Computed properties of ScAl2Sb3 (P-6m2)

This crystal was derived from ScAl2P3 (P-6m2; itself a randomly generated crystal) by replacing P by Sb.

How was it computed?
PBE: plane-wave DFT (GPAW), gave the structure
PET-OMAD-S: machine-learned potential, relaxed for itself

Computing times, on virtual CPUs of a shared server
Method | k-points | One run
PBE (GPAW) | 11×11×4 | 2.9 min on 4 CPUs
MS2 (VASP) | 11×11×4 | not given
PET-OMAD-S | n/a | under 1 s on 1 CPU
One run is the wall time to compute the 6-atom cell from scratch, at fixed geometry with those k-points, plus any analysis of its bands, orbitals and charges, which differs between methods.

The density of states is a broadened average over interpolated bands, and can be 20% or more from the value at the Fermi level itself.

Where are the atoms?
The crystal is hexagonal (P-6m2). Its primitive cell in JSON:
{"lattice_angstrom": [[4.1396, 0.0, 0.0], [-2.0698, 3.585, 0.0], [0.0, 0.0, 9.861]], "species": ["Al", "Al", "Sb", "Sb", "Sb", "Sc"], "fractional": [[0.6667, 0.3333, 0.8407], [0.6667, 0.3333, 0.1593], [0.3333, 0.6667, 0.3159], [0.3333, 0.6667, 0.6841], [0.0, 0.0, 0.0], [0.6667, 0.3333, 0.5]]}

What does the calculation predict?
Formation energy (eV/atom): PBE gives −0.224, PET-OMAD-S gives −0.278
Volume per atom (Å³): PBE gives 24.39, PET-OMAD-S gives 23.51
Bulk modulus (GPa): PET-OMAD-S gives 66
Density of states at E_F (states/eV per atom): PBE gives 0.47

It has no band gap in PBE, and the states at the Fermi level are mainly Sb p and Sc d.

What is known of its stability?
At 0 K, PET-OMAD-S finds no imaginary vibration in a supercell of 24 atoms.